Relaxed surfaces of ThHfN2 (R-3m)

Miller indices refer to the conventional cell with roughly a = 3.4 Å, c = 17.1 Å. A slab's termination, or an adsorbate's site, needn't be the most stable one. Unless it was free, the lattice is the bulk crystal's, which may come from another functional.

A (10-14) slab (7 Hf, 14 N and 7 Th atoms), relaxed in r2SCAN:
28
Lattice="3.3166 0 0 0 7.0365 0 0 0 30.3908" pbc="T T F"
N 0 4.389 7.845
Th 1.658 2.36 7.982
N 0 0.396 8.084
Hf 1.658 5.84 8.134
N 1.658 5.93 10.21
Hf 0 0.45 10.393
Th 0 3.905 10.399
N 1.658 1.915 10.492
N 0 0.448 12.617
Hf 1.658 1.96 12.806
Th 1.658 5.481 12.789
N 0 3.469 12.958
N 1.658 2.005 15.036
Th 0 0 15.195
Hf 0 3.518 15.195
N 1.658 5.032 15.355
N 0 3.567 17.432
Th 1.658 1.556 17.601
Hf 1.658 5.076 17.585
N 0 6.588 17.773
N 1.658 5.121 19.899
Th 0 3.132 19.992
Hf 0 6.586 19.998
N 1.658 1.107 20.181
Hf 1.658 1.197 22.256
N 0 6.641 22.307
Th 1.658 4.677 22.409
N 0 2.648 22.546

A (0001) slab (6 Hf, 12 N and 6 Th atoms), relaxed in r2SCAN:
24
Lattice="3.3166 0 0 0 5.7445 0 0 0 33.3293" pbc="T T F"
Th 0 0.277 8.1
N 1.658 4.906 9.474
N 0 1.829 9.614
Hf 0 3.83 10.673
Hf 1.658 1.001 10.895
N 1.658 2.918 11.893
N 0 5.7 11.94
Th 0 1.921 13.729
Th 1.658 4.781 13.698
N 1.658 0.958 15.475
N 0 3.826 15.471
Hf 0 0 16.665
Hf 1.658 2.872 16.665
N 0 1.918 17.858
N 1.658 4.787 17.854
Th 1.658 0.963 19.631
Th 0 3.823 19.601
N 0 0.045 21.39
N 1.658 2.826 21.437
Hf 1.658 4.744 22.434
Hf 0 1.914 22.656
N 0 3.915 23.715
N 1.658 0.839 23.855
Th 0 5.467 25.23

A (10-17) slab (14 Hf, 28 N and 14 Th atoms), relaxed in r2SCAN:
56
Lattice="6.6332 0 0 -1.6583 8.931 0 0 0 28.9093" pbc="T T F"
Th 4.972 8.394 7.796
N -0.114 7.006 8.53
N 3.432 7.004 8.535
Hf 1.658 5.636 8.917
Hf 4.979 5.433 9.05
N 0.057 4.098 9.078
N 3.265 4.094 9.06
Th 1.655 2.273 9.579
Th 4.949 2.175 9.652
N -0.004 0.231 10.166
N 3.328 0.331 10.395
Hf 0.039 7.787 10.664
Hf 3.289 7.766 10.679
N 1.657 6.234 10.891
N 4.979 6.206 10.978
Th 0.006 4.304 11.668
Th 3.309 4.292 11.661
N 1.664 2.437 12.285
N 4.967 2.434 12.277
Hf 0.004 0.96 12.526
Hf 3.311 0.952 12.543
N -0.012 8.384 12.779
N 3.33 8.381 12.794
Th 1.657 6.478 13.52
Th 4.977 6.48 13.519
N 0.003 4.582 14.245
N 3.314 4.577 14.21
Hf 1.659 3.078 14.457
Hf 4.974 3.078 14.452
N -0.003 1.575 14.664
N 3.319 1.58 14.7
Th -0.002 8.608 15.391
Th 3.318 8.61 15.39
N 1.645 6.707 16.116
N 4.986 6.704 16.13
Hf -0.004 5.196 16.383
Hf 3.322 5.205 16.366
N 1.666 3.722 16.633
N 4.97 3.72 16.625
Th -0.006 1.853 17.241
Th 3.324 1.864 17.248
N -0.005 8.881 17.931
N 3.318 8.854 18.018
Hf 1.686 7.322 18.231
Hf 4.936 7.3 18.245
N 3.305 5.826 18.515
N 0.004 5.926 18.743
Th 4.978 3.884 19.33
Th 1.684 3.982 19.257
N -0.057 2.058 19.831
N 3.368 2.063 19.849
Hf 1.654 0.723 19.86
Hf 4.976 0.521 19.992
N 1.542 8.084 20.374
N 5.089 8.081 20.38
Th 0.003 6.694 21.113
